Relaxed structures: amorphous SiO2/HfO2 with an oxide layer of 50% Lu and 50% Th

Each slab has the added oxide between SiO2 below and HfO2 above. Learned potentials melted, quenched and relaxed it. DFT then relaxed only its middle, for up to 12 steps.

A slab (Hf24Lu4O110Si24Th4), relaxed in r2SCAN:
166
Lattice="10.5 0 0 0 10.5 0 0 0 30" pbc="T T F"
O 3.506 0.895 5.459
O 6.03 0.002 5.587
O 0.724 1.404 5.61
O 8.492 1.073 5.687
O 3.828 8.836 5.899
Si 4.524 10.298 6.123
Si 2.151 1.126 6.342
Si 7.138 0.727 6.532
Si 9.848 1.529 6.467
O 7.426 4.479 6.516
O 1.508 7.546 6.46
O 4.62 3.964 6.572
O 1.972 4.996 6.669
O 9.909 5.659 6.75
O 9.697 3.078 6.873
Si 2.565 8.672 6.943
O 6.497 2.115 7.103
Si 0.924 6.165 7.134
O 1.912 10.171 7.064
O 2.488 2.455 7.238
Si 6.124 3.7 7.175
Si 3.104 3.962 7.239
Si 8.919 4.444 7.221
O 7.571 10.186 7.716
O 4.598 0.019 7.761
O 9.974 0.565 7.78
O 3.237 8.404 8.417
Si 8.942 10.105 8.598
O 6.092 4.233 8.718
O 3.309 4.565 8.704
O 0.801 6.593 8.703
O 8.658 4.427 8.84
O 9.435 8.549 8.833
Si 4.135 9.627 9.045
Si 7.264 4.73 9.7
Si 10.449 7.545 9.692
O 5.479 9.342 9.913
O 3.087 10.444 9.948
O 8.853 0.321 10.031
Si 3.237 3.898 10.194
O 6.97 6.284 10.246
O 3.878 2.375 10.333
O 9.692 6.466 10.639
O 0.863 8.444 10.718
O 1.77 4.011 10.779
O 4.314 4.784 11.042
Si 3.362 1.026 11.13
O 6.932 3.891 11.083
Si 5.768 9.732 11.467
Si 8.73 0.284 11.642
Si 6.786 6.809 11.782
Si 5.556 4.281 11.908
O 7.164 10.397 11.864
O 4.575 0.203 11.982
O 2.089 1.387 11.993
Lu 0.595 2.886 12.052
O 5.874 8.169 12.108
O 9.178 1.711 12.249
Si 9.605 6.18 12.252
Si 0.467 8.683 12.293
O 9.631 9.596 12.274
O 8.156 6.902 12.589
O 9.693 4.639 12.664
O 5.918 5.714 12.663
O 5.139 3.132 12.933
O 0.18 7.207 12.939
O 1.627 9.351 13.207
O 0.62 2.749 14.204
O 6.379 1.28 14.34
Si 5.514 2.639 14.438
Th 8.862 2.709 14.525
Th 4.846 7.296 14.479
Si 1.934 9.566 14.796
O 9.023 0.511 15.069
O 6.633 3.666 15.052
O 4.07 5.467 15.121
O 3.048 8.448 15.249
O 2.691 0.413 15.318
O 4.268 2.791 15.462
O 6.012 9.021 15.538
O 6.658 6.336 15.617
Lu 2.074 2.575 15.68
O 0.654 9.288 15.739
Hf 7.044 0.228 15.933
O 9.197 4.17 16.156
Th 5.361 4.725 16.701
O 1.298 4.55 16.762
O 8.235 9.259 16.93
Lu 3.983 9.739 16.914
Hf 9.966 10.407 16.872
O 8.188 1.646 16.972
O 4.815 7.394 16.955
Hf 6.925 7.714 17.037
O 5.497 0.724 17.128
O 0.805 1.525 17.067
Si 10.272 4.48 17.275
O 9.902 5.848 18.197
Th 1.405 6.973 18.208
O 0.111 8.879 18.349
O 6.483 6.11 18.444
O 3.013 0.516 18.533
O 3.41 5.715 18.492
O 10.105 3.42 18.601
O 6.545 3.456 18.591
O 3.152 8.455 18.648
O 6.087 8.759 18.606
O 3.061 3.071 18.687
Hf 8.276 2.184 18.861
Hf 1.4 1.838 19.043
Lu 4.907 1.793 19.025
O 9.785 0.76 19.054
Hf 4.766 7.151 19.101
O 7.015 0.909 19.586
O 1.323 5.688 20.08
Hf 3.131 4.455 20.195
Hf 10.226 9.6 20.221
Hf 6.658 4.729 20.268
Hf 10.017 4.729 20.321
Hf 6.48 9.69 20.337
Hf 3.028 9.767 20.272
O 4.721 0.325 20.504
O 1.36 0.443 20.492
O 4.885 5.706 20.533
O 8.366 5.758 20.468
O 1.333 3.189 20.682
O 4.83 3.214 20.723
O 8.385 3.224 20.68
O 1.336 8.388 20.695
O 8.361 8.868 20.663
O 4.777 8.36 20.776
O 3.078 4.37 22.383
O 6.583 4.369 22.379
O 10.093 4.369 22.383
O 3.087 9.618 22.391
O 6.59 9.619 22.393
O 10.091 9.62 22.387
O 3.09 1.842 22.584
O 6.594 1.844 22.581
O 10.092 1.843 22.586
O 3.085 7.094 22.584
O 6.587 7.093 22.576
O 10.086 7.095 22.578
Hf 1.34 2.96 22.872
Hf 4.84 2.959 22.865
Hf 8.343 2.958 22.868
Hf 1.336 8.211 22.872
Hf 4.837 8.211 22.875
Hf 8.338 8.211 22.871
Hf 3.091 0.373 23.974
Hf 6.593 0.376 23.974
Hf 10.092 0.372 23.975
Hf 3.083 5.621 23.969
Hf 6.585 5.623 23.964
Hf 10.086 5.625 23.968
O 1.337 4.331 24.345
O 4.833 4.33 24.334
O 8.336 4.333 24.335
O 1.339 9.58 24.346
O 4.84 9.581 24.348
O 8.345 9.58 24.345
O 1.343 1.523 24.402
O 4.844 1.523 24.394
O 8.341 1.523 24.401
O 1.332 6.773 24.398
O 4.838 6.771 24.396
O 8.333 6.773 24.395

A slab (Hf24Lu4O110Si24Th4), relaxed in r2SCAN:
166
Lattice="10.5 0 0 0 10.5 0 0 0 29" pbc="T T F"
O 4.682 3.587 5.179
O 3.889 1.062 5.263
O 7.399 4.626 5.291
O 5.248 6.187 5.256
O 4.439 8.883 5.353
O 2.062 2.992 5.616
O 0.279 1.008 5.695
Si 5.783 4.693 5.674
Si 3.622 2.554 5.902
O 9.86 3.636 5.867
O 9.553 6.292 6.025
O 8.658 9.953 5.952
Si 5.192 7.603 6.051
Si 4.602 10.347 6.06
O 6.201 0.14 6.228
Si 0.587 2.57 6.188
Si 8.778 4.847 6.191
O 6.732 8.081 6.328
O 0.325 8.695 6.462
Si 10.162 10.208 6.493
Si 7.301 9.563 6.73
Si 10.303 7.266 7.116
O 5.727 4.439 7.267
O 4.367 7.405 7.421
O 3.867 2.398 7.521
O 4.069 10.345 7.605
O 8.222 4.952 7.738
O 1.017 6.368 7.732
O 0.714 2.523 7.803
O 10.142 0.188 8.047
O 7.586 9.566 8.333
Si 6.739 4.906 8.424
O 9.318 7.638 8.361
Si 4.22 1.172 8.547
Si 10.347 1.604 8.814
Si 4.479 6.776 8.895
O 3.283 5.648 8.974
O 8.895 2.226 9.142
O 5.957 6.162 9.067
Si 1.691 5.956 9.191
Si 8.488 8.613 9.325
O 5.555 1.542 9.397
O 3.113 1.321 9.729
O 6.966 3.921 9.669
O 0.908 4.729 9.93
O 4.162 7.94 9.949
O 0.564 1.354 10.222
O 7.391 7.889 10.242
O 2.026 9.609 10.201
Si 8.156 3.05 10.314
O 1.675 7.146 10.295
O 9.615 9.13 10.387
Si 1.968 0.648 10.639
Si 2.754 8.277 10.707
Si 5.606 2.02 10.978
O 9.229 3.888 11.161
O 7.259 2.091 11.311
Si 0.257 4.45 11.409
O 4.861 3.304 11.653
Si 7.162 7.508 11.799
O 5.1 0.823 11.938
O 6.809 5.998 12.048
Si 9.641 9.077 12.017
O 2.021 0.847 12.232
O 3.235 8.443 12.224
O 9.162 0.062 12.433
O 0.937 3.285 12.354
O 5.981 8.53 12.354
O 0.363 5.652 12.463
O 8.509 8.044 12.556
O 0.547 8.771 12.791
Lu 5.361 4.979 13.115
Si 4.543 8.343 13.177
Th 6.919 0.325 13.445
Lu 10.444 1.561 13.354
Th 3.559 2.057 13.469
O 4.544 6.863 13.81
O 3.402 4.228 14.061
O 4.636 9.711 14.091
Hf 0.92 4.633 14.156
O 5.685 1.998 14.368
Si 0.962 8.982 14.378
O 8.631 1.388 14.555
O 0.745 0.093 14.714
O 1.153 2.677 14.947
O 2.408 8.615 14.949
O 9.606 4.775 14.969
O 6.12 4.915 15.082
O 7.277 9.461 15.181
O 1.687 5.99 15.319
O 10.295 8.335 15.313
O 3.434 1.272 15.669
Lu 9.241 10.218 15.81
Hf 3.8 9.685 16.02
Hf 7.9 4.92 16.066
Th 3.938 5.777 16.117
O 4.806 7.984 16.371
Lu 5.435 2.219 16.527
O 7.96 6.859 16.483
Hf 1.54 1.495 16.657
Hf 6.799 8.421 16.87
Th 0.186 6.67 16.974
O 5.462 0.027 17.101
O 10.3 0.791 17.282
O 7.008 3.608 17.342
O 4.276 3.859 17.273
O 2.417 10.174 17.454
O 9.345 4.947 17.636
O 8.352 9.545 17.642
O 2.152 5.636 17.785
O 5.543 6.031 18.063
O 1.804 2.692 18.155
O 0.681 8.11 18.441
O 5.444 2.088 18.821
O 6.098 8.596 18.801
Hf 5.669 4.065 18.934
Hf 9.237 0.275 19.042
O 8.951 2.197 19.047
Hf 5.586 0.143 19.174
Hf 2.185 4.295 19.192
O 3.398 7.712 19.334
Hf 2.063 9.228 19.309
Hf 9.056 4.046 19.383
Hf 5.141 7.131 19.665
O 0.378 4.835 19.873
O 7.298 4.926 19.888
O 4.018 4.98 19.908
O 0.473 10.392 19.923
O 3.794 10.35 19.917
O 7.408 0.107 19.951
O 2.105 3.701 21.545
O 5.604 3.7 21.544
O 9.099 3.702 21.547
O 2.115 8.951 21.541
O 5.616 8.95 21.546
O 9.11 8.953 21.542
O 2.107 0.98 21.735
O 5.609 0.979 21.742
O 9.108 0.983 21.738
O 2.109 6.229 21.739
O 5.611 6.23 21.741
O 9.11 6.23 21.74
Hf 0.358 5.116 22.028
Hf 3.859 5.116 22.026
Hf 7.358 5.115 22.029
Hf 0.357 10.367 22.021
Hf 3.858 10.366 22.025
Hf 7.359 10.366 22.028
Hf 2.105 2.451 23.128
Hf 5.605 2.454 23.13
Hf 9.105 2.452 23.132
Hf 2.112 7.704 23.127
Hf 5.613 7.703 23.131
Hf 9.112 7.703 23.128
O 0.35 3.748 23.501
O 7.348 3.748 23.505
O 3.854 3.751 23.502
O 0.361 8.999 23.494
O 3.863 9.002 23.502
O 7.364 8.999 23.504
O 0.357 1.305 23.552
O 3.853 1.308 23.551
O 7.357 1.305 23.556
O 0.362 6.557 23.555
O 3.86 6.56 23.551
O 7.362 6.556 23.556

A slab (Hf24Lu4O110Si24Th4), relaxed in r2SCAN:
166
Lattice="10.5 0 0 0 10.5 0 0 0 29" pbc="T T F"
O 6.951 3.549 5.048
O 6.337 0.711 5.117
O 4.456 2.57 5.418
O 8.089 6.135 5.373
O 9.718 8.455 5.43
Si 6.037 2.273 5.559
O 7.079 8.586 5.6
O 1.895 8.942 5.582
O 0.237 0.528 5.725
Si 7.242 4.876 6.02
Si 8.378 7.651 5.965
Si 0.393 9.435 6.024
Si 6.135 9.835 6.039
O 2.039 2.406 6.055
O 3.613 6.975 6.109
O 4.548 9.423 6.089
O 5.799 5.492 6.414
Si 3.227 8.515 6.437
O 9.952 2.892 6.546
Si 0.662 1.818 6.631
Si 3.451 2.865 6.674
O 3.433 4.455 6.956
Si 4.321 5.8 6.98
O 6.229 2.314 7.157
O 8.01 4.345 7.365
O 6.647 10.227 7.536
O 8.595 7.397 7.553
O 0.296 9.447 7.637
Si 8.977 3.139 7.828
O 2.76 8.645 8.011
O 3.767 2.085 8.091
Si 6.831 1.205 8.157
O 0.946 1.65 8.242
O 8.358 1.677 8.259
O 4.397 6.359 8.476
Si 1.286 8.733 8.698
O 0.512 7.299 8.875
Si 9.382 7.533 8.953
O 9.833 3.454 9.175
O 5.895 1.297 9.484
Si 0.314 2.228 9.594
Si 4.316 1.68 9.669
O 9.124 9.004 9.691
O 2.699 5.104 9.806
O 8.85 6.335 9.863
Si 3.979 6.128 9.995
O 1.137 9.567 10.083
O 10.059 1.089 10.517
O 4.11 3.045 10.505
O 1.427 2.845 10.57
Si 10.126 9.919 10.61
O 3.376 7.465 10.723
O 3.663 0.618 10.77
Si 2.735 3.821 10.757
O 5.19 5.567 10.847
Si 9.276 5.974 11.393
O 0.4 5.963 11.534
O 8.391 4.762 11.873
O 2.55 4.377 12.25
O 8.599 7.266 12.207
O 9.804 9.654 12.152
Lu 6.54 6.042 12.313
Si 3.488 7.816 12.315
Si 3.332 0.388 12.437
O 2.777 9.284 12.539
Si 1.474 5.528 12.682
O 5.009 7.631 12.837
O 2.103 1.339 13.017
Th 10.404 2.443 13.128
O 2.397 6.807 13.122
Si 9.066 8.542 13.17
O 4.555 0.364 13.48
O 7.706 9.128 13.743
O 0.608 4.709 13.756
O 8.398 3.102 14.027
O 6.235 4.976 14.042
O 10.214 8.067 14.169
O 10.03 1.098 14.566
Si 7.566 4.376 14.767
Th 5.741 9.2 14.891
O 8.615 5.529 15.055
O 3.733 8.188 15.136
Th 1.639 8.886 15.088
O 3.869 3.921 15.212
Lu 2.693 2.264 15.577
Lu 8.252 1.654 15.721
Lu 0.053 5.419 15.762
Th 4.308 5.851 15.8
O 6.154 7.237 16.047
O 1.893 0.286 16.1
O 6.739 0.298 16.084
O 7.091 3.532 16.087
O 1.111 3.555 16.112
O 1.498 6.942 16.116
O 2.896 2.111 17.719
O 8.163 1.876 17.812
O 5.398 5.325 17.809
O 2.798 5.449 17.826
O 0.283 8.97 17.83
O 0.195 5.419 17.943
O 7.927 5.481 17.937
O 2.748 8.859 17.877
O 7.991 8.928 17.853
O 5.455 9.054 17.884
O 5.618 1.956 18.037
O 0.362 1.886 18.058
Hf 6.827 7.244 18.099
Hf 1.578 0.171 18.173
Hf 6.781 0.157 18.238
Hf 1.514 3.673 18.239
Hf 6.84 3.686 18.187
Hf 1.586 7.2 18.265
Hf 4.191 1.985 19.431
Hf 4.154 8.946 19.419
Hf 9.404 8.942 19.395
Hf 9.441 1.893 19.476
Hf 4.15 5.414 19.463
Hf 9.317 5.458 19.472
O 3.047 0.25 19.555
O 8.275 3.639 19.635
O 8.27 0.181 19.676
O 3.004 3.691 19.688
O 3.035 7.16 19.71
O 8.278 7.226 19.67
O 5.565 7.175 19.773
O 0.309 0.124 19.889
O 5.534 0.167 19.912
O 0.285 3.709 19.895
O 5.556 3.755 19.884
O 0.295 7.2 19.862
O 4.403 1.942 21.564
O 9.654 1.941 21.557
O 4.403 5.441 21.564
O 9.654 5.442 21.558
O 4.404 8.94 21.563
O 9.655 8.941 21.559
O 1.681 1.936 21.759
O 6.929 1.937 21.759
O 1.681 5.437 21.757
O 6.93 5.437 21.758
O 1.683 8.937 21.755
O 6.932 8.936 21.759
Hf 0.57 0.186 22.042
Hf 5.819 0.185 22.048
Hf 0.569 3.686 22.042
Hf 5.818 3.687 22.047
Hf 0.569 7.186 22.041
Hf 5.818 7.186 22.047
Hf 3.154 1.935 23.148
Hf 8.407 1.936 23.143
Hf 3.153 5.436 23.148
Hf 8.406 5.436 23.144
Hf 3.154 8.935 23.146
Hf 8.407 8.935 23.145
O 4.45 0.188 23.52
O 9.701 0.19 23.515
O 4.45 3.688 23.521
O 9.701 3.688 23.514
O 4.45 7.189 23.521
O 9.702 7.189 23.516
O 2.009 0.186 23.57
O 7.261 0.186 23.571
O 2.009 3.687 23.57
O 7.261 3.687 23.57
O 2.008 7.186 23.569
O 7.261 7.186 23.572

A slab (Hf24Lu4O110Si24Th4), relaxed in r2SCAN:
166
Lattice="10.5 0 0 0 10.5 0 0 0 29" pbc="T T F"
O 7.549 8.555 5.002
O 10.416 8.448 5.139
O 9.002 6.321 5.183
O 5.518 10.246 5.346
O 6.22 2.295 5.534
Si 8.935 7.883 5.543
O 3.552 1.296 5.644
O 8.865 1.651 5.727
O 2.024 6.709 5.796
O 2.268 9.375 5.755
O 0.997 1.225 5.872
O 0.493 4.634 5.942
Si 5.123 1.172 6.024
O 8.237 4.099 5.993
Si 1.264 8.144 6.043
Si 6.49 9.203 6.081
Si 7.66 2.62 6.246
Si 9.44 5.14 6.212
Si 2.34 0.419 6.278
Si 10.136 1.412 6.697
Si 1.809 5.321 6.662
O 5.609 8.139 6.936
O 3.163 4.462 6.965
O 7.305 10.165 7.129
O 8.773 8.165 7.152
O 9.89 0.076 7.575
O 0.75 8.021 7.592
O 5.156 1.197 7.662
O 10.246 2.674 7.726
O 9.471 5.821 7.689
O 7.465 2.416 7.85
O 2.434 0.303 7.888
Si 8.641 9.618 7.854
O 1.423 5.681 8.215
O 5.323 3.706 8.362
Si 4.047 4.688 8.357
O 4.529 6.225 8.368
Si 0.167 6.698 8.388
Si 5.025 7.752 8.412
Si 6.013 2.256 8.559
O 3.753 8.69 8.829
Si 0.029 2.829 9.3
Si 2.862 10.031 9.286
O 6.269 7.793 9.41
O 8.368 9.404 9.456
O 3.213 4.376 9.699
O 1.495 2.327 9.905
O 0.302 4.331 9.898
O 0.047 7.064 9.917
O 9.284 2.14 10.033
O 6.201 1.726 10.066
O 1.391 9.664 10.077
Si 7.383 8.446 10.344
O 3.65 0.312 10.423
Si 1.833 3.89 10.42
O 8.263 7.267 11.026
Si 9.823 7.099 11.333
Si 0.673 9.829 11.506
Si 9.289 1.883 11.62
O 6.622 9.101 11.603
Si 6.245 2.017 11.674
O 9.94 0.4 11.8
O 5.564 3.465 11.861
O 2.129 4.319 11.915
O 10.449 8.432 12.048
O 7.799 1.974 12.164
O 9.963 5.816 12.277
O 10.121 3.036 12.404
O 5.938 6.546 12.411
O 4.205 8.494 12.549
Lu 3.705 10.492 12.511
O 5.601 0.96 12.709
Th 4.212 4.889 12.707
Si 5.758 8.147 12.666
O 1.597 10.181 12.791
Si 9.95 4.47 13.185
O 8.533 4.4 13.988
O 3.4 3.261 14.133
O 6.446 8.402 14.13
Lu 7.253 6.152 14.205
O 0.575 4.568 14.315
O 5.524 4.96 14.545
Th 10.398 9.858 14.589
O 4.198 0.03 14.803
Lu 6.372 0.117 14.75
O 8.533 0.479 14.779
O 9.11 8.114 14.96
O 0.452 1.644 15.196
Hf 1.764 3.355 15.297
O 6.529 2.109 15.544
Th 8.758 2.554 15.731
Lu 4.85 3.419 15.796
O 1.747 9.046 15.874
O 7.56 6.228 16.268
O 2.871 4.671 16.43
Hf 3.172 10.47 16.422
O 2.758 1.885 16.528
Hf 8.076 8.191 16.708
O 6.786 9.696 16.972
O 0.63 3.656 17.157
O 9.734 9.234 17.347
O 7.967 3.616 17.541
O 0.317 6.522 17.717
Hf 1.167 8.358 17.693
O 9.639 1.532 17.766
O 5.418 3.935 17.758
O 5.477 6.773 17.801
O 4.382 10.478 17.909
Hf 1.22 1.939 18.057
Hf 1.856 5.111 18.145
Hf 6.942 5.447 18.064
O 1.477 10.405 18.122
O 2.772 7.464 18.363
O 8.121 7.311 18.531
Hf 6.07 10.301 18.874
O 2.615 2.994 18.954
Hf 9.897 10.317 19.204
O 8.026 0.303 19.322
Hf 4.489 3.51 19.448
Hf 4.448 6.971 19.381
Th 8.465 2.764 19.514
O 3.365 5.244 19.458
Hf 9.704 6.525 19.505
O 8.383 5.001 19.586
O 0.237 8.476 19.731
O 5.899 1.801 19.786
O 0.251 1.582 19.916
O 0.601 5.108 19.884
O 5.79 5.164 19.949
O 5.678 8.646 19.89
O 4.493 3.351 21.561
O 9.745 3.354 21.551
O 4.494 6.848 21.561
O 9.745 6.846 21.551
O 4.498 10.347 21.559
O 9.749 10.346 21.551
O 1.773 3.342 21.753
O 7.02 3.346 21.756
O 1.773 6.842 21.755
O 7.022 6.845 21.757
O 1.775 10.343 21.75
O 7.023 10.345 21.752
Hf 0.663 1.592 22.035
Hf 5.91 1.595 22.045
Hf 0.659 5.093 22.038
Hf 5.908 5.096 22.046
Hf 0.662 8.591 22.036
Hf 5.911 8.596 22.044
Hf 3.243 3.341 23.145
Hf 8.498 3.346 23.139
Hf 3.245 6.841 23.145
Hf 8.499 6.844 23.14
Hf 3.245 10.341 23.142
Hf 8.499 10.344 23.137
O 4.541 1.595 23.516
O 9.793 1.597 23.505
O 4.538 5.096 23.519
O 9.791 5.098 23.512
O 4.54 8.594 23.516
O 9.793 8.594 23.507
O 2.098 1.59 23.566
O 7.353 1.595 23.566
O 2.097 5.09 23.568
O 7.351 5.095 23.569
O 2.098 8.593 23.567
O 7.352 8.597 23.567

A slab (Hf24Lu4O110Si24Th4), relaxed in r2SCAN:
166
Lattice="10.5 0 0 0 10.5 0 0 0 29" pbc="T T F"
O 6.747 2.186 5.14
O 5.884 4.93 5.054
O 7.482 9.965 5.206
O 4.007 6.961 5.339
O 6.456 7.503 5.352
O 4.28 2.982 5.503
O 2.08 8.963 5.547
O 2.395 1.121 5.622
Si 5.82 3.424 5.71
O 1.711 3.65 5.706
O 1.597 6.34 5.676
Si 5.43 6.338 5.782
Si 7.099 0.85 6.007
Si 2.645 7.499 6.028
Si 7.484 8.54 6.018
Si 2.865 2.581 6.143
O 9.919 5.189 6.126
O 8.898 7.745 6.065
Si 1.023 4.974 6.317
Si 1.762 10.338 6.377
O 0.201 0.15 6.706
O 5.765 0.5 6.906
O 8.332 1.097 7.027
Si 9.241 6.435 6.955
O 6.34 3.605 7.251
O 5.428 6.012 7.397
O 7.943 5.783 7.646
O 2.886 7.628 7.633
O 7.07 8.876 7.566
O 3.097 2.569 7.742
Si 9.657 0.679 7.837
O 2.472 10.2 7.821
O 1.308 4.886 7.919
Si 6.574 5.019 8.034
O 10.321 6.966 8.076
Si 6.027 9.979 8.157
O 10.076 2.051 8.631
Si 3.154 8.936 8.555
O 4.735 9.194 8.685
O 9.467 10.006 8.902
Si 0.542 5.812 9.02
Si 2.818 2.15 9.289
O 6.454 0.329 9.478
O 6.473 4.746 9.596
O 1.645 1.052 9.807
O 9.93 4.926 9.815
Si 0.56 2.285 9.913
O 1.845 3.36 9.876
O 4.2 1.724 9.952
O 2.624 8.816 10.055
O 1.451 6.507 10.171
O 7.982 8.279 10.324
Si 9.183 9.305 10.323
Si 5.565 1.135 10.607
Si 1.521 7.978 10.881
O 0.087 8.685 10.878
O 6.429 2.443 10.985
Si 6.596 4.036 11.041
O 10.146 2.703 11.173
Si 9.675 4.259 11.277
O 8.686 10.469 11.397
O 8.089 4.337 11.663
O 5.256 0.107 11.827
O 5.485 4.71 11.988
Lu 6.79 8.882 11.957
O 2.158 7.835 12.368
O 10.406 5.078 12.453
O 7.313 6.88 12.691
O 4.912 8.036 12.905
Si 8.763 0.232 13.029
O 7.976 1.655 13.322
Hf 5.538 6.198 13.27
O 2.294 3.688 13.354
O 10.266 0.289 13.538
Th 3.512 9.703 13.518
Th 1.916 5.791 13.584
O 7.841 9.548 13.632
O 2.591 1.132 13.736
Th 8.726 5.849 14.033
O 0.081 7.138 14.068
Si 2.526 2.568 14.458
O 4.088 5.448 14.473
Si 8.058 2.41 14.738
O 8.935 3.759 14.671
O 6.578 5.585 14.902
O 1.773 9.266 15.332
Lu 0.342 0.604 15.465
O 3.812 2.815 15.464
O 6.64 2.839 15.454
O 1.344 2.525 15.586
O 4.272 9.908 15.587
Hf 5.221 4.284 15.764
O 1.903 6.33 15.821
O 8.728 1.428 15.876
Hf 0.387 7.775 15.892
O 9.134 6.67 16.366
O 9.826 9.425 16.395
Hf 3.078 9.461 17.046
O 3.984 4.608 17.392
Lu 2.523 2.789 17.468
O 6.479 4.568 17.537
O 4.049 7.703 17.452
Th 7.984 9.845 17.532
O 1.716 0.643 17.584
O 6.408 0.949 17.644
Lu 7.749 2.659 17.612
O 1.464 7.96 17.722
O 1.385 4.557 17.754
O 6.85 7.794 17.763
Hf 2.711 6.181 17.866
Hf 7.981 6.033 17.967
O 9.032 4.226 18.212
O 9.197 1.309 18.416
O 4.217 9.845 18.766
O 4.144 2.567 18.996
Hf 5.35 7.924 19.124
Hf 0.383 0.742 19.219
Hf 5.258 4.399 19.231
O 9.496 6.445 19.218
O 9.517 9.447 19.153
Hf 5.351 0.938 19.3
Hf 0.158 4.558 19.267
O 4.175 6.151 19.421
Hf 0.299 7.998 19.382
O 1.129 2.656 19.598
O 6.657 2.742 19.693
O 6.713 6.075 19.698
O 1.507 6.176 19.716
O 6.606 9.658 19.719
O 1.511 9.62 19.833
O 0.268 0.916 21.381
O 5.519 0.914 21.383
O 0.264 4.404 21.391
O 5.515 4.403 21.385
O 0.266 7.902 21.38
O 5.517 7.904 21.378
O 2.793 0.907 21.572
O 8.043 0.91 21.579
O 2.789 4.403 21.585
O 8.04 4.407 21.588
O 2.789 7.9 21.569
O 8.04 7.908 21.576
Hf 1.673 2.654 21.871
Hf 6.924 2.658 21.873
Hf 1.672 6.151 21.87
Hf 6.925 6.156 21.867
Hf 1.677 9.654 21.858
Hf 6.927 9.658 21.866
Hf 4.259 0.903 22.962
Hf 9.512 0.908 22.965
Hf 4.26 4.402 22.968
Hf 9.508 4.406 22.974
Hf 4.257 7.901 22.957
Hf 9.509 7.907 22.963
O 0.3 2.653 23.345
O 5.548 2.655 23.342
O 0.299 6.158 23.342
O 5.548 6.155 23.334
O 0.3 9.658 23.325
O 5.548 9.655 23.33
O 3.109 2.649 23.397
O 8.361 2.656 23.401
O 3.11 6.157 23.393
O 8.359 6.162 23.396
O 3.11 9.652 23.383
O 8.361 9.657 23.394
